Relaxed structures from a DFT study of NH2 adsorbed on 4H-SiC(0001), with one H on each top Si atom

They can include metastable forms and reference structures, such as a clean host or a free molecule. Learned potentials proposed many of the starting structures, and made any amorphous part.

A slab (C48H26NSi48, net moment 1 μB), relaxed in r2SCAN+rVV10 with the first 36 atoms held:
123
Lattice="10.6518 0 0 -5.3259 9.2248 0 0 0 28" pbc="T T F"
H 0 0 5
H 5.326 0 5
H 2.663 1.537 5
H 7.989 1.537 5
H 0 3.075 5
H 5.326 3.075 5
H -2.663 4.612 5
H 2.663 4.612 5
H 0 6.15 5
H 5.326 6.15 5
H -2.663 7.687 5
H 2.663 7.687 5
C 0 0 6.098
C 5.326 0 6.098
C 2.663 1.537 6.098
C 7.989 1.537 6.098
C 0 3.075 6.098
C 5.326 3.075 6.098
C -2.663 4.612 6.098
C 2.663 4.612 6.098
C 0 6.15 6.098
C 5.326 6.15 6.098
C -2.663 7.687 6.098
C 2.663 7.687 6.098
Si 3.551 0 6.729
Si 8.877 0 6.729
Si 0.888 1.537 6.729
Si 6.213 1.537 6.729
Si -1.775 3.075 6.729
Si 3.551 3.075 6.729
Si 0.888 4.612 6.729
Si 6.213 4.612 6.729
Si -1.775 6.15 6.729
Si 3.551 6.15 6.729
Si -4.438 7.687 6.729
Si 0.888 7.687 6.729
C 3.55 0.003 8.617
C 0.891 1.536 8.617
C 6.214 1.538 8.62
C -1.776 3.077 8.617
C 3.548 3.072 8.617
C 0.887 4.612 8.62
C 6.216 4.612 8.617
C -1.776 6.147 8.617
C 3.548 6.152 8.617
C -4.438 7.687 8.62
C 0.891 7.688 8.617
C 3.55 9.221 8.617
Si -0.003 0.006 9.245
Si 2.663 1.537 9.242
Si 7.998 1.536 9.242
Si -0.003 3.067 9.242
Si 5.321 3.081 9.242
Si -2.663 4.612 9.236
Si 2.67 4.612 9.245
Si 5.321 6.143 9.242
Si -0.003 6.158 9.242
Si -2.654 7.689 9.242
Si 2.663 7.687 9.242
Si -0.003 9.219 9.245
C 5.329 0.005 11.132
C 2.663 1.537 11.138
C 7.988 1.535 11.129
C 0.003 3.075 11.129
C 5.324 3.072 11.13
C -2.663 4.612 11.136
C 2.658 4.612 11.132
C 0.003 6.15 11.129
C 5.324 6.152 11.129
C -2.664 7.69 11.129
C 2.663 7.687 11.137
C -5.323 9.22 11.132
Si -0.886 1.534 11.722
Si 7.092 3.057 11.734
Si -0.867 4.613 11.734
Si 4.435 4.612 11.722
Si -3.561 6.167 11.734
Si -0.886 7.69 11.722
Si 7.096 0.008 11.755
Si 4.448 1.537 11.755
Si 1.771 3.083 11.755
Si 1.771 6.141 11.755
Si 4.448 7.688 11.755
Si -3.556 9.217 11.755
C -0.886 1.534 13.639
C 4.435 4.613 13.639
C -0.886 7.69 13.639
C 1.777 0 13.664
C 7.102 -0.001 13.662
C 4.437 1.538 13.664
C 1.775 3.074 13.664
C 7.101 3.072 13.654
C -0.885 4.613 13.654
C -3.552 6.152 13.654
C 1.776 6.151 13.662
C 4.437 7.687 13.662
Si -2.663 4.612 14.115
Si 7.997 1.528 14.246
Si 0.002 3.063 14.24
Si 5.315 3.079 14.24
Si 5.314 6.147 14.246
Si 0.004 6.162 14.246
Si -2.654 7.695 14.24
Si 0 -0.001 14.263
Si 5.327 0 14.263
Si 2.663 1.537 14.276
Si 2.663 4.613 14.263
Si 2.663 7.687 14.275
H 8.004 1.567 15.749
H -0.04 3.079 15.748
H 5.349 3.108 15.748
H -0.033 6.148 15.749
H 5.345 6.122 15.749
H -2.646 7.65 15.748
H -0.008 0.012 15.759
H 2.663 1.537 15.772
H 2.677 4.613 15.758
H 2.663 7.687 15.771
H -0.007 9.212 15.759
N -2.662 4.613 16.043
H -1.873 4.071 16.402
H 7.126 4.201 16.403
H -2.587 5.567 16.402

A slab (C48H26NSi48, net moment 1 μB), relaxed in r2SCAN+rVV10 with the first 36 atoms held:
123
Lattice="10.6518 0 0 -5.3259 9.2248 0 0 0 28" pbc="T T F"
H 0 0 5
H 5.326 0 5
H 2.663 1.537 5
H 7.989 1.537 5
H 0 3.075 5
H 5.326 3.075 5
H -2.663 4.612 5
H 2.663 4.612 5
H 0 6.15 5
H 5.326 6.15 5
H -2.663 7.687 5
H 2.663 7.687 5
C 0 0 6.098
C 5.326 0 6.098
C 2.663 1.537 6.098
C 7.989 1.537 6.098
C 0 3.075 6.098
C 5.326 3.075 6.098
C -2.663 4.612 6.098
C 2.663 4.612 6.098
C 0 6.15 6.098
C 5.326 6.15 6.098
C -2.663 7.687 6.098
C 2.663 7.687 6.098
Si 3.551 0 6.729
Si 8.877 0 6.729
Si 0.888 1.537 6.729
Si 6.213 1.537 6.729
Si -1.775 3.075 6.729
Si 3.551 3.075 6.729
Si 0.888 4.612 6.729
Si 6.213 4.612 6.729
Si -1.775 6.15 6.729
Si 3.551 6.15 6.729
Si -4.438 7.687 6.729
Si 0.888 7.687 6.729
C 3.551 -0.001 8.617
C 8.877 0.001 8.617
C 0.888 1.538 8.615
C 6.213 1.538 8.617
C -1.775 3.076 8.618
C 3.552 3.075 8.617
C 0.889 4.612 8.617
C 6.214 4.612 8.618
C -1.775 6.149 8.618
C 3.552 6.15 8.617
C -4.438 7.686 8.617
C 0.888 7.687 8.615
Si 0.001 0 9.244
Si 5.326 0 9.244
Si 2.663 1.538 9.244
Si 7.988 1.538 9.246
Si 0.001 3.075 9.244
Si 5.327 3.076 9.25
Si -2.664 4.612 9.249
Si 2.665 4.612 9.246
Si 0.001 6.15 9.244
Si 5.327 6.149 9.249
Si -2.663 7.686 9.246
Si 2.663 7.687 9.244
C 0.001 0.001 11.125
C 5.327 0 11.125
C 2.663 1.538 11.125
C 7.988 1.539 11.13
C 0.001 3.075 11.127
C 5.327 3.077 11.135
C 2.665 4.613 11.129
C 7.988 4.612 11.137
C 5.327 6.148 11.135
C 0.001 6.15 11.127
C -2.663 7.686 11.131
C 2.663 7.688 11.125
Si 1.776 0.001 11.76
Si 7.102 -0.001 11.76
Si -0.887 1.537 11.76
Si 4.438 1.538 11.762
Si 1.776 3.075 11.76
Si 7.1 3.074 11.774
Si -0.886 4.613 11.761
Si 4.437 4.612 11.775
Si -3.551 6.152 11.774
Si 1.776 6.15 11.76
Si -0.886 7.688 11.76
Si 4.438 7.688 11.762
C 4.44 1.541 13.641
C 4.44 7.685 13.641
C 1.776 0.002 13.654
C -0.885 1.536 13.652
C 1.774 3.073 13.652
C 7.108 3.073 13.675
C -0.889 4.613 13.651
C 4.425 4.613 13.672
C -3.544 6.153 13.676
C 1.775 6.152 13.652
C -0.885 7.69 13.653
C 1.776 9.223 13.654
Si 5.324 0.009 14.264
Si 2.671 1.54 14.264
Si 7.994 1.529 14.264
Si 0.002 3.074 14.263
Si 5.327 3.087 14.314
Si -2.662 4.613 14.273
Si 2.653 4.613 14.274
Si 5.326 6.139 14.311
Si 0.002 6.152 14.263
Si -2.658 7.697 14.264
Si 2.67 7.686 14.264
Si 5.325 9.217 14.264
H 6.183 4.609 15.574
H 5.322 0.007 15.756
H 2.672 1.539 15.756
H 8.006 1.516 15.759
H 5.232 2.886 15.79
H 0.006 3.069 15.755
H 2.634 4.613 15.765
H 0.008 6.157 15.755
H 5.231 6.336 15.789
H -2.646 7.712 15.759
H 2.672 7.686 15.755
H 5.322 9.219 15.756
N 7.966 4.617 16.017
H 8.115 3.783 16.565
H -2.552 5.46 16.557

A slab (C48H26NSi48, net moment 1 μB), relaxed in r2SCAN+rVV10 with the first 36 atoms held:
123
Lattice="10.6518 0 0 -5.3259 9.2248 0 0 0 28" pbc="T T F"
H 0 0 5
H 5.326 0 5
H 2.663 1.537 5
H 7.989 1.537 5
H 0 3.075 5
H 5.326 3.075 5
H -2.663 4.612 5
H 2.663 4.612 5
H 0 6.15 5
H 5.326 6.15 5
H -2.663 7.687 5
H 2.663 7.687 5
C 0 0 6.098
C 5.326 0 6.098
C 2.663 1.537 6.098
C 7.989 1.537 6.098
C 0 3.075 6.098
C 5.326 3.075 6.098
C -2.663 4.612 6.098
C 2.663 4.612 6.098
C 0 6.15 6.098
C 5.326 6.15 6.098
C -2.663 7.687 6.098
C 2.663 7.687 6.098
Si 3.551 0 6.729
Si 8.877 0 6.729
Si 0.888 1.537 6.729
Si 6.213 1.537 6.729
Si -1.775 3.075 6.729
Si 3.551 3.075 6.729
Si 0.888 4.612 6.729
Si 6.213 4.612 6.729
Si -1.775 6.15 6.729
Si 3.551 6.15 6.729
Si -4.438 7.687 6.729
Si 0.888 7.687 6.729
C 3.55 0.003 8.617
C 0.891 1.536 8.617
C 6.214 1.538 8.62
C -1.776 3.077 8.617
C 3.548 3.072 8.617
C 0.887 4.612 8.62
C 6.216 4.612 8.617
C -1.776 6.147 8.617
C 3.549 6.152 8.617
C -4.438 7.687 8.62
C 0.891 7.688 8.617
C 3.55 9.221 8.617
Si -0.003 0.006 9.245
Si 2.663 1.537 9.242
Si 7.998 1.536 9.242
Si -0.003 3.067 9.242
Si 5.321 3.081 9.242
Si -2.663 4.612 9.236
Si 2.67 4.612 9.245
Si 5.321 6.143 9.242
Si -0.003 6.158 9.242
Si -2.654 7.689 9.242
Si 2.663 7.687 9.242
Si -0.003 9.219 9.245
C 5.329 0.004 11.132
C 2.663 1.537 11.137
C 7.988 1.535 11.129
C 0.003 3.075 11.129
C 5.324 3.072 11.129
C -2.663 4.612 11.136
C 2.658 4.612 11.132
C 0.003 6.15 11.129
C 5.325 6.152 11.13
C -2.664 7.69 11.129
C 2.663 7.687 11.138
C -5.323 9.22 11.132
Si -0.885 1.535 11.722
Si 7.091 3.058 11.735
Si -0.867 4.612 11.734
Si 4.435 4.612 11.722
Si -3.56 6.168 11.735
Si -0.886 7.69 11.722
Si 7.096 0.008 11.755
Si 4.448 1.537 11.755
Si 1.772 3.083 11.755
Si 1.771 6.141 11.755
Si 4.448 7.688 11.755
Si -3.556 9.217 11.755
C -0.885 1.535 13.639
C 4.436 4.612 13.639
C -0.886 7.69 13.639
C 1.777 0.001 13.662
C 7.103 -0.001 13.663
C 4.437 1.538 13.662
C 1.776 3.074 13.662
C 7.1 3.073 13.654
C -0.885 4.612 13.654
C -3.551 6.152 13.654
C 1.775 6.151 13.663
C 4.438 7.686 13.663
Si -2.663 4.612 14.115
Si 7.998 1.53 14.24
Si 0.004 3.063 14.246
Si 5.314 3.078 14.246
Si 5.315 6.146 14.24
Si 0.002 6.162 14.24
Si -2.654 7.697 14.246
Si 0.001 0 14.263
Si 5.326 0 14.263
Si 2.663 1.537 14.275
Si 2.663 4.612 14.263
Si 2.663 7.687 14.276
H 8.006 1.574 15.747
H -0.033 3.078 15.749
H 5.345 3.102 15.749
H -0.04 6.145 15.747
H 5.35 6.117 15.747
H -2.648 7.657 15.749
H -0.007 0.013 15.758
H 2.663 1.537 15.771
H 2.678 4.612 15.758
H 2.663 7.687 15.772
H -0.007 9.212 15.758
N -2.663 4.612 16.043
H 8.064 3.658 16.402
H 7.125 5.025 16.402
H -1.873 5.154 16.402

A slab (C48H26NSi48, net moment 1 μB), relaxed in r2SCAN+rVV10 with the first 36 atoms held:
123
Lattice="10.6518 0 0 -5.3259 9.2248 0 0 0 28" pbc="T T F"
H 0 0 5
H 5.326 0 5
H 2.663 1.537 5
H 7.989 1.537 5
H 0 3.075 5
H 5.326 3.075 5
H -2.663 4.612 5
H 2.663 4.612 5
H 0 6.15 5
H 5.326 6.15 5
H -2.663 7.687 5
H 2.663 7.687 5
C 0 0 6.098
C 5.326 0 6.098
C 2.663 1.537 6.098
C 7.989 1.537 6.098
C 0 3.075 6.098
C 5.326 3.075 6.098
C -2.663 4.612 6.098
C 2.663 4.612 6.098
C 0 6.15 6.098
C 5.326 6.15 6.098
C -2.663 7.687 6.098
C 2.663 7.687 6.098
Si 3.551 0 6.729
Si 8.877 0 6.729
Si 0.888 1.537 6.729
Si 6.213 1.537 6.729
Si -1.775 3.075 6.729
Si 3.551 3.075 6.729
Si 0.888 4.612 6.729
Si 6.213 4.612 6.729
Si -1.775 6.15 6.729
Si 3.551 6.15 6.729
Si -4.438 7.687 6.729
Si 0.888 7.687 6.729
C 3.551 0 8.615
C 8.876 0.001 8.617
C 0.887 1.538 8.617
C 6.215 1.538 8.617
C -1.775 3.075 8.618
C 3.552 3.075 8.617
C 0.887 4.612 8.617
C 6.215 4.612 8.618
C -1.776 6.149 8.618
C 3.551 6.15 8.615
C -4.439 7.688 8.616
C 0.888 7.687 8.617
Si 0 0.001 9.246
Si 5.326 0 9.244
Si 2.663 1.537 9.244
Si 7.99 1.539 9.249
Si -0.001 3.075 9.25
Si 5.327 3.075 9.246
Si -2.662 4.611 9.249
Si 2.663 4.613 9.244
Si 0 6.149 9.246
Si 5.326 6.15 9.244
Si -2.663 7.688 9.244
Si 2.663 7.687 9.244
C 0 0.001 11.129
C 5.325 0 11.125
C 2.663 1.537 11.125
C 7.99 1.539 11.135
C -0.002 3.075 11.135
C 5.327 3.075 11.131
C -2.662 4.611 11.137
C 2.663 4.613 11.125
C 0 6.149 11.13
C 5.326 6.15 11.127
C -2.663 7.688 11.127
C 2.663 7.687 11.125
Si 1.775 0.001 11.76
Si 7.101 0 11.762
Si -0.887 1.536 11.776
Si 4.437 1.537 11.76
Si 1.776 3.075 11.762
Si 7.101 3.074 11.774
Si -0.886 4.612 11.774
Si 4.437 4.613 11.76
Si -3.551 6.151 11.761
Si 1.776 6.151 11.76
Si -0.887 7.689 11.759
Si 4.438 7.688 11.76
C 7.103 0.003 13.641
C 1.772 3.075 13.641
C 1.778 0 13.652
C -0.88 1.526 13.672
C 4.437 1.537 13.654
C 7.096 3.079 13.676
C -0.889 4.62 13.676
C 4.435 4.614 13.652
C -3.55 6.149 13.65
C 1.777 6.151 13.654
C -0.887 7.691 13.652
C 4.437 7.685 13.652
Si 5.334 0.003 14.264
Si 2.658 1.543 14.264
Si 7.999 1.544 14.314
Si -0.011 3.07 14.314
Si 5.316 3.075 14.263
Si -2.664 4.613 14.274
Si 2.657 4.607 14.264
Si 0.006 6.158 14.263
Si 5.324 6.15 14.262
Si -2.662 7.689 14.262
Si 2.661 7.695 14.264
Si -5.321 9.216 14.274
H -1.755 3.043 15.574
H 7.872 1.361 15.79
H 2.658 1.544 15.755
H 0.213 3.09 15.791
H 5.296 3.079 15.759
H 2.66 4.606 15.756
H 0.011 6.177 15.759
H 5.318 6.152 15.755
H -2.66 7.695 15.755
H 2.66 7.696 15.755
H -5.311 9.199 15.765
H 0.008 9.224 15.756
N 8 4.588 16.018
H 7.195 4.304 16.556
H -2.01 5.149 16.559

A slab (C48H26NSi48, net moment 1 μB), relaxed in r2SCAN+rVV10 with the first 36 atoms held:
123
Lattice="10.6518 0 0 -5.3259 9.2248 0 0 0 28" pbc="T T F"
H 0 0 5
H 5.326 0 5
H 2.663 1.537 5
H 7.989 1.537 5
H 0 3.075 5
H 5.326 3.075 5
H -2.663 4.612 5
H 2.663 4.612 5
H 0 6.15 5
H 5.326 6.15 5
H -2.663 7.687 5
H 2.663 7.687 5
C 0 0 6.098
C 5.326 0 6.098
C 2.663 1.537 6.098
C 7.989 1.537 6.098
C 0 3.075 6.098
C 5.326 3.075 6.098
C -2.663 4.612 6.098
C 2.663 4.612 6.098
C 0 6.15 6.098
C 5.326 6.15 6.098
C -2.663 7.687 6.098
C 2.663 7.687 6.098
Si 3.551 0 6.729
Si 8.877 0 6.729
Si 0.888 1.537 6.729
Si 6.213 1.537 6.729
Si -1.775 3.075 6.729
Si 3.551 3.075 6.729
Si 0.888 4.612 6.729
Si 6.213 4.612 6.729
Si -1.775 6.15 6.729
Si 3.551 6.15 6.729
Si -4.438 7.687 6.729
Si 0.888 7.687 6.729
C 3.551 0 8.617
C 8.877 0 8.617
C 0.888 1.537 8.617
C 6.214 1.537 8.617
C -1.775 3.075 8.617
C 3.551 3.075 8.617
C 0.888 4.612 8.617
C 6.214 4.612 8.617
C -1.775 6.15 8.617
C 3.551 6.15 8.617
C -4.438 7.687 8.617
C 0.888 7.687 8.617
Si 0 0 9.246
Si 5.326 0 9.246
Si 2.663 1.537 9.246
Si 7.989 1.537 9.246
Si 0 3.075 9.246
Si 5.326 3.075 9.246
Si -2.663 4.612 9.245
Si 2.663 4.612 9.246
Si 0 6.149 9.245
Si 5.326 6.15 9.246
Si -2.663 7.687 9.246
Si 2.663 7.687 9.246
C 0 0 11.13
C 5.326 0 11.129
C 2.663 1.537 11.13
C 7.989 1.537 11.13
C 0 3.075 11.129
C 5.326 3.075 11.13
C -2.663 4.612 11.129
C 2.663 4.612 11.13
C 0 6.149 11.129
C 5.326 6.15 11.129
C -2.663 7.688 11.129
C 2.663 7.687 11.129
Si 1.775 0 11.765
Si 7.101 0 11.764
Si -0.887 1.537 11.765
Si 4.438 1.537 11.764
Si 1.775 3.075 11.765
Si 7.101 3.075 11.764
Si -0.887 4.612 11.763
Si 4.438 4.612 11.764
Si -3.551 6.149 11.761
Si 1.776 6.15 11.764
Si -0.887 7.687 11.762
Si 4.439 7.688 11.764
C 1.775 0 13.658
C 7.101 0 13.657
C -0.887 1.537 13.656
C 4.439 1.538 13.656
C 1.776 3.075 13.656
C 7.102 3.075 13.656
C -0.888 4.612 13.656
C 4.439 4.612 13.657
C -3.551 6.149 13.653
C 1.775 6.15 13.656
C -0.886 7.687 13.654
C 4.438 7.687 13.656
Si 0 0 14.278
Si 5.326 0 14.271
Si 2.663 1.538 14.28
Si 7.99 1.538 14.273
Si 0.001 3.074 14.274
Si 5.326 3.074 14.273
Si -2.663 4.612 14.271
Si 2.663 4.612 14.273
Si 0 6.15 14.271
Si 5.326 6.151 14.27
Si -2.662 7.687 14.265
Si 2.663 7.687 14.272
H 2.665 1.539 15.768
H 7.989 1.538 15.764
H -0.001 3.076 15.764
H 5.327 3.075 15.763
H -2.664 4.617 15.762
H 2.663 4.614 15.764
H -0.003 6.153 15.762
H 5.331 6.152 15.762
H -2.659 7.68 15.758
H 2.664 7.686 15.763
H -0.003 9.222 15.763
H 5.323 9.223 15.767
N -3.202 8.533 17.859
H -3.719 7.651 17.956
H -2.236 8.253 18.071

A slab (C48H26NSi48, net moment 1 μB), relaxed in r2SCAN+rVV10 with the first 36 atoms held:
123
Lattice="10.6518 0 0 -5.3259 9.2248 0 0 0 28" pbc="T T F"
H 0 0 5
H 5.326 0 5
H 2.663 1.537 5
H 7.989 1.537 5
H 0 3.075 5
H 5.326 3.075 5
H -2.663 4.612 5
H 2.663 4.612 5
H 0 6.15 5
H 5.326 6.15 5
H -2.663 7.687 5
H 2.663 7.687 5
C 0 0 6.098
C 5.326 0 6.098
C 2.663 1.537 6.098
C 7.989 1.537 6.098
C 0 3.075 6.098
C 5.326 3.075 6.098
C -2.663 4.612 6.098
C 2.663 4.612 6.098
C 0 6.15 6.098
C 5.326 6.15 6.098
C -2.663 7.687 6.098
C 2.663 7.687 6.098
Si 3.551 0 6.729
Si 8.877 0 6.729
Si 0.888 1.537 6.729
Si 6.213 1.537 6.729
Si -1.775 3.075 6.729
Si 3.551 3.075 6.729
Si 0.888 4.612 6.729
Si 6.213 4.612 6.729
Si -1.775 6.15 6.729
Si 3.551 6.15 6.729
Si -4.438 7.687 6.729
Si 0.888 7.687 6.729
C 3.55 0.003 8.617
C 0.891 1.537 8.617
C 6.214 1.538 8.62
C -1.776 3.077 8.617
C 3.548 3.072 8.617
C 0.887 4.612 8.62
C 6.216 4.612 8.617
C -1.776 6.147 8.617
C 3.548 6.152 8.617
C -4.438 7.687 8.62
C 0.891 7.688 8.617
C 3.55 9.221 8.617
Si -0.003 0.006 9.245
Si 2.663 1.537 9.242
Si 7.998 1.536 9.242
Si -0.003 3.067 9.242
Si 5.321 3.081 9.242
Si -2.663 4.612 9.236
Si 2.67 4.612 9.245
Si 5.321 6.143 9.242
Si -0.003 6.158 9.242
Si -2.654 7.689 9.242
Si 2.663 7.687 9.242
Si -0.003 9.219 9.245
C 5.329 0.004 11.132
C 2.663 1.537 11.137
C 7.988 1.535 11.129
C 0.003 3.075 11.129
C 5.325 3.072 11.129
C -2.663 4.612 11.136
C 2.658 4.612 11.132
C 0.003 6.15 11.13
C 5.325 6.152 11.129
C -2.664 7.69 11.129
C 2.663 7.687 11.137
C -5.323 9.22 11.132
Si -0.886 1.534 11.722
Si 7.091 3.058 11.735
Si -0.867 4.612 11.735
Si 4.435 4.612 11.722
Si -3.56 6.168 11.735
Si -0.886 7.69 11.722
Si 7.096 0.008 11.754
Si 4.448 1.537 11.755
Si 1.771 3.083 11.754
Si 1.771 6.141 11.755
Si 4.448 7.688 11.755
Si -3.556 9.217 11.754
C -0.886 1.535 13.639
C 4.435 4.612 13.639
C -0.886 7.69 13.639
C 1.776 0.001 13.662
C 7.103 -0.001 13.663
C 4.437 1.538 13.662
C 1.776 3.074 13.662
C 7.1 3.073 13.655
C -0.885 4.611 13.655
C -3.551 6.152 13.655
C 1.776 6.151 13.663
C 4.437 7.687 13.663
Si -2.663 4.612 14.115
Si 7.998 1.529 14.24
Si 0.004 3.062 14.245
Si 5.314 3.078 14.246
Si 5.314 6.146 14.241
Si 0.003 6.162 14.241
Si -2.654 7.697 14.246
Si 0.001 0 14.262
Si 5.326 0 14.262
Si 2.663 1.537 14.274
Si 2.663 4.612 14.262
Si 2.663 7.687 14.276
H 8.008 1.57 15.747
H -0.033 3.075 15.748
H 5.343 3.103 15.749
H -0.037 6.149 15.748
H 5.346 6.117 15.748
H -2.646 7.659 15.749
H -0.006 0.012 15.758
H 2.663 1.538 15.77
H 2.678 4.612 15.758
H 2.663 7.688 15.772
H -0.007 9.212 15.758
N -2.66 4.609 16.042
H 8.169 3.668 16.4
H 7.091 4.926 16.406
H -1.932 5.23 16.402
